Relaxed structures: amorphous Co81Nb19

A learned potential made each cell by melting and quenching, and DFT then relaxed it at 0 K.

A cell of the glass, with its volume free (Co81Nb19), relaxed in r2SCAN:
100
Lattice="10.6949 0 0 0 10.6949 0 0 0 10.6949" pbc="T T T"
Nb 4.89 5.192 0
Nb 1.144 7.424 0.073
Co 5.047 9.487 0.065
Co 6.744 0.638 0.243
Co 7.38 4.004 0.251
Co 3.649 7.473 0.397
Co 2.523 9.87 0.401
Co 0.404 0.663 0.456
Nb 8.999 2.182 0.522
Co 2.351 1.819 0.749
Co 9.938 5.113 0.758
Co 9.148 7.837 0.877
Nb 1.941 4.679 0.964
Co 8.858 10.306 1.037
Co 6.032 7.402 1.168
Co 0.236 9.34 1.56
Co 4.065 3.51 1.703
Nb 4.641 0.759 1.836
Co 6.659 9.547 1.873
Co 6.318 2.737 1.961
Co 0.243 2.837 2.054
Co 6.21 5.056 2.206
Co 2.217 8.041 2.317
Co 8.52 3.798 2.386
Co 0.089 7.024 2.387
Co 4.32 8.928 2.356
Nb 8.269 6.279 2.643
Co 7.467 0.935 2.677
Nb 4.055 6.271 2.705
Co 2.189 10.439 2.654
Nb 10.225 0.732 3.11
Nb 2.421 2.169 3.215
Nb 8.647 9.03 3.33
Nb 0.145 4.827 3.493
Co 6.376 7.751 3.471
Co 4.797 3.965 3.85
Co 2.529 4.514 3.83
Co 0.523 8.919 3.825
Co 5.526 10.094 4.062
Co 5.413 1.757 4.2
Co 7.06 3.428 4.155
Co 9.276 2.727 4.285
Co 1.86 6.83 4.338
Co 2.792 9.087 4.528
Co 6.275 5.745 4.681
Co 10.007 7.032 4.658
Co 8.744 5.009 4.83
Co 4.601 7.741 4.834
Co 1.121 0.213 4.907
Co 7.83 0.762 4.87
Co 3.498 0.527 5.06
Co 0.876 2.858 5.067
Co 3.781 5.585 5.437
Co 9.561 9.753 5.527
Co 7.942 7.266 5.642
Co 7.01 9.299 5.573
Nb 3.4 2.925 5.875
Co 9.959 1.344 6.045
Co 5.683 3.948 6.139
Co 0.622 8.265 6.067
Co 1.422 5.326 6.213
Co 5.762 0.804 6.32
Co 4.539 9.449 6.388
Co 10.048 3.937 6.536
Co 2.842 7.551 6.562
Nb 7.724 2.625 6.71
Co 1.507 1.366 6.849
Co 7.654 5.145 6.751
Co 2.156 9.825 6.91
Co 9.917 6.301 7.069
Nb 5.36 6.632 7.062
Co 8.09 0.107 7.239
Co 3.683 0.804 7.613
Co 9.066 8.574 7.589
Co 3.916 4.448 7.715
Co 6.416 8.893 7.728
Co 10.682 10.321 7.704
Co 5.201 2.532 8.114
Nb 1.46 3.466 8.052
Co 0.859 7.813 8.246
Co 7.635 6.8 8.268
Co 9.996 1.944 8.375
Co 6.013 0.293 8.689
Co 6.342 4.57 8.657
Nb 2.873 6.18 8.798
Nb 3.637 8.97 8.775
Nb 9.039 4.384 8.958
Co 7.491 2.224 9.126
Co 1.692 0.733 9.157
Co 0.618 5.403 9.278
Co 8.76 0.244 9.406
Co 9.587 7.024 9.445
Co 5.508 7.257 9.453
Co 3.284 3.236 9.83
Co 4.061 0.829 9.943
Co 10.405 9.358 9.865
Nb 7.477 8.859 9.991
Co 0.53 3.054 10.282
Co 5.546 2.604 10.435
Co 7.576 6.185 10.582

A cell of the glass, with its volume free (Co81Nb19), relaxed in r2SCAN:
100
Lattice="10.6839 0 0 0 10.6839 0 0 0 10.6839" pbc="T T T"
Co 3.75 3.172 0.051
Co 5.872 4.443 0.098
Co 4.886 7.712 0.056
Nb 1.677 5.162 0.256
Co 7.336 8.466 0.323
Co 9.303 2.357 0.393
Co 8.919 6.52 0.413
Co 0.456 7.886 0.913
Co 7.99 4.313 0.964
Co 3.304 0.98 1.061
Nb 0.185 0.582 1.344
Nb 5.588 10.039 1.292
Co 5.745 2.017 1.406
Co 6.636 6.454 1.37
Co 2.484 9.5 1.507
Co 1.731 2.674 1.62
Nb 4.138 5.566 1.644
Co 10.333 4.084 1.66
Co 8.552 10.154 2.074
Co 2.207 7.196 2.187
Co 9.027 7.902 2.21
Co 4.438 8.09 2.314
Co 3.903 3.041 2.461
Co 0.057 6.217 2.534
Nb 8.112 2.194 2.55
Co 6.218 4.211 2.625
Co 6.863 8.394 2.849
Co 0.247 9.061 2.993
Nb 8.409 5.473 3.233
Nb 4.119 0.506 3.318
Nb 1.974 4.715 3.395
Co 1.561 0.49 3.461
Co 6.756 0.121 3.606
Co 5.757 6.391 3.582
Nb 0.107 2.786 3.749
Co 2.614 8.968 3.817
Co 5.825 2.423 4.007
Co 9.747 0.59 4.085
Co 3.521 6.682 4.118
Co 4.342 4.463 4.383
Co 1.216 7.177 4.396
Co 8.55 9.321 4.375
Co 9.649 7.297 4.536
Co 8.295 3.525 4.741
Nb 5.141 8.865 4.745
Co 3.306 2.304 4.871
Co 10.512 5.053 5.04
Co 7.264 7.354 5.081
Co 6.488 4.862 5.264
Co 7.704 1.343 5.419
Nb 0.523 9.373 5.535
Co 2.962 10.466 5.582
Co 5.284 0.663 5.651
Co 1.044 1.213 5.696
Co 1.597 3.455 5.943
Co 2.098 5.694 5.858
Co 4.954 6.611 5.986
Co 2.946 7.949 6.134
Co 5.553 2.888 6.244
Co 7.075 9.795 6.186
Co 9.727 2.649 6.333
Nb 8.558 5.69 6.495
Co 9.412 0.177 6.646
Co 8.893 8.317 6.583
Co 0.345 7.046 6.779
Nb 3.846 4.515 6.976
Co 7.539 3.401 7.227
Co 4.511 9.643 7.259
Co 6.604 7.747 7.358
Nb 3.575 1.549 7.492
Co 6.08 5.371 7.682
Co 1.581 10.611 7.705
Co 0.883 2.183 7.848
Nb 6.693 1.006 7.906
Nb 0.256 4.691 7.866
Co 2.057 8.428 8.129
Co 10.449 8.98 8.144
Co 2.281 6.156 8.267
Co 4.384 7.422 8.262
Co 8.142 9.439 8.505
Co 9.238 2.852 8.662
Co 5.25 3.276 8.716
Co 8.88 7.061 8.734
Co 2.519 3.66 8.828
Nb 10.07 0.603 9.137
Co 7.839 4.855 9.133
Co 5.967 9.349 9.192
Co 0.389 7.03 9.422
Co 4.168 5.449 9.579
Co 6.551 6.731 9.568
Nb 3.571 9.849 9.694
Co 2.126 1.272 9.792
Co 5.052 1.181 9.913
Co 7.195 2.697 9.928
Co 9.919 4.786 10.12
Co 1.102 9.574 10.09
Co 0.635 2.941 10.172
Co 2.632 7.503 10.407
Co 9.488 8.963 10.474
Nb 7.707 0.38 10.597

A cell of the glass, with its volume free (Co81Nb19), relaxed in r2SCAN:
100
Lattice="10.679 0 0 0 10.679 0 0 0 10.679" pbc="T T T"
Co 2.014 4.586 0.069
Co 0.611 2.416 0.437
Co 1.841 8.766 0.386
Co 8.665 9.623 0.44
Nb 6.198 10.102 0.61
Co 4.858 7.872 0.706
Co 6.248 5.703 0.804
Co 0.259 0.033 0.874
Co 10.492 5.051 0.875
Co 7.275 3.651 1.086
Nb 9.976 7.844 1.245
Co 3.077 2.477 1.328
Co 3.783 5.486 1.389
Nb 8.435 1.311 1.523
Co 5.669 1.744 1.649
Co 1.518 6.566 1.66
Co 7.369 7.599 1.739
Nb 3.545 10.469 1.658
Co 1.608 4.037 2.308
Co 9.918 3.297 2.415
Co 3.294 7.884 2.454
Nb 8.39 5.437 2.646
Co 1.231 9.15 2.591
Co 7.709 9.557 2.772
Co 9.84 10.17 2.775
Nb 5.053 3.705 2.905
Nb 1.276 1.314 2.985
Co 5.43 8.953 2.954
Nb 5.426 6.505 3.124
Co 7.432 2.862 3.334
Co 3.884 1.434 3.546
Co 2.871 5.638 3.517
Co 0.154 5.502 3.675
Nb 6.202 0.612 3.779
Co 9.632 7.836 3.768
Co 9.41 1.437 3.921
Co 1.559 7.45 4.09
Co 7.357 7.61 4.206
Co 2.954 3.42 4.341
Co 0.691 3.323 4.539
Co 6.84 4.896 4.495
Nb 3.266 9.853 4.529
Co 9.102 3.699 4.75
Co 8.408 10.098 4.914
Co 3.942 7.431 5.037
Nb 0.288 9.684 5.024
Co 5.78 2.893 5.336
Co 4.529 5.061 5.313
Co 5.818 9.019 5.328
Co 8.725 5.99 5.357
Co 2.269 1.332 5.474
Co 7.916 1.779 5.716
Co 2.183 5.371 5.778
Co 0.071 6.917 5.781
Co 10.65 1.525 5.856
Co 4.772 0.842 5.998
Co 6.165 6.635 6.043
Co 2.08 8.072 6.318
Co 10.58 4.668 6.35
Co 3.75 3.156 6.533
Nb 8.402 8.186 6.56
Co 6.83 10.584 6.666
Nb 7.663 4.158 6.892
Co 1.509 3.08 7.013
Co 3.923 9.38 6.989
Co 1.255 10.353 7.166
Nb 9.413 0.033 7.434
Co 3.786 6.766 7.357
Co 5.351 4.87 7.526
Co 9.688 2.808 7.551
Co 0.059 8.268 7.618
Co 1.402 6.268 7.811
Nb 3.167 0.882 7.928
Nb 5.78 8.347 8.047
Co 7.536 1.804 8.073
Co 5.293 2.59 8.205
Co 9.65 5.831 8.165
Co 7.379 6.361 8.224
Co 3.144 4.652 8.308
Co 5.538 0.237 8.532
Co 2.165 8.715 8.638
Co 0.591 1.538 8.738
Co 0.637 4.224 8.9
Co 7.638 10.016 9.014
Co 8.987 8.062 9.144
Co 6.924 4.243 9.357
Co 2.55 2.72 9.504
Co 5.303 6.184 9.451
Co 0.104 9.609 9.53
Co 9.293 0.905 9.847
Co 4.026 9.477 9.762
Co 0.402 6.863 9.863
Nb 9.142 3.388 10.014
Nb 3.005 6.768 9.997
Co 2.085 0.408 10.224
Co 6.796 1.804 10.186
Co 6.984 7.831 10.2
Co 4.363 1.226 10.289
Nb 4.77 3.756 10.466
Co 8.483 5.945 10.504

A cell of the glass, with its volume free (Co81Nb19), relaxed in r2SCAN:
100
Lattice="10.695 0 0 0 10.695 0 0 0 10.695" pbc="T T T"
Nb 6.24 8.482 0.008
Co 3.023 6.051 0.091
Co 3.68 2.032 0.235
Co 0.007 3.708 0.445
Co 6.008 1.911 0.583
Nb 7.638 5.877 0.706
Co 2.297 4.003 0.793
Nb 10.522 8.081 1.014
Co 4.663 4.173 1.096
Co 8.492 9.802 1.144
Co 0.908 5.805 1.496
Co 2.384 7.756 1.452
Co 10.624 10.483 1.487
Co 4.15 9.187 1.643
Nb 1.22 1.822 1.656
Co 6.341 10.52 1.68
Co 6.862 3.778 1.805
Nb 5.053 6.729 1.889
Nb 8.435 1.647 2.001
Co 9.288 4.247 2.258
Nb 4.013 0.773 2.35
Co 7.563 7.985 2.36
Co 3.282 3.057 2.691
Co 1.822 9.877 2.651
Co 2.931 5.556 2.779
Co 9.755 6.487 2.979
Co 0.945 4.038 3.111
Co 6.148 1.914 3.223
Co 7.437 5.693 3.246
Co 1.118 7.719 3.405
Co 9.724 8.833 3.413
Co 5.594 9.094 3.425
Co 7.769 10.182 3.599
Co 10.087 0.448 3.662
Co 3.479 7.807 3.721
Nb 5.161 4.321 3.823
Co 7.74 3.474 4.045
Co 9.916 2.717 4.062
Nb 1.721 1.516 4.323
Co 5.762 7.029 4.39
Co 3.43 10.131 4.423
Co 8.138 7.503 4.722
Co 5.763 0.28 4.779
Co 9.438 5.109 4.808
Co 0.797 9.693 4.844
Co 4.123 1.956 4.935
Co 2.783 3.908 4.855
Nb 1.336 5.903 4.941
Co 8.26 1.285 5.087
Co 6.891 5.181 5.517
Co 3.88 6.168 5.517
Co 0.554 3.55 5.706
Co 2.294 8.265 5.744
Co 6.805 9.138 5.686
Co 9.13 9.84 5.65
Co 10.26 7.535 5.758
Co 4.534 8.696 5.975
Co 10.658 1.183 6.087
Nb 6.31 2.541 6.114
Co 2.427 0.083 6.426
Co 8.699 3.618 6.458
Co 4.436 4.123 6.544
Co 6.177 7.093 6.709
Co 4.717 0.328 6.873
Co 2.482 2.397 6.935
Co 8.426 6.237 6.867
Co 7.093 0.345 7.116
Co 10.533 5.356 7.091
Co 2.218 4.701 7.174
Co 1.594 6.936 7.447
Nb 0.443 9.265 7.456
Co 9.283 0.57 7.829
Co 6.4 4.616 7.784
Nb 8.211 8.721 7.863
Nb 10.6 3.072 8.143
Nb 4.079 6.737 8.087
Co 5.573 9.12 8.235
Co 3.101 9.316 8.166
Co 1.078 0.693 8.372
Co 7.888 2.499 8.471
Co 10.083 7.087 8.625
Co 3.383 1.089 8.715
Co 5.55 1.958 8.666
Co 8.705 4.875 8.793
Co 7.009 6.664 8.863
Nb 3.795 3.918 9.132
Co 1.263 5.171 9.369
Co 1.692 2.511 9.747
Co 1.499 7.704 9.694
Co 10.196 9.557 9.69
Nb 7.401 0.26 9.803
Co 6.356 3.872 9.98
Co 5.231 5.932 10.128
Co 3.82 8.225 10.159
Nb 10.044 1.247 10.251
Co 8.545 7.959 10.278
Co 4.733 10.596 10.294
Nb 2.055 10.195 10.548
Co 9.941 5.811 10.565
Co 8.501 3.31 10.652
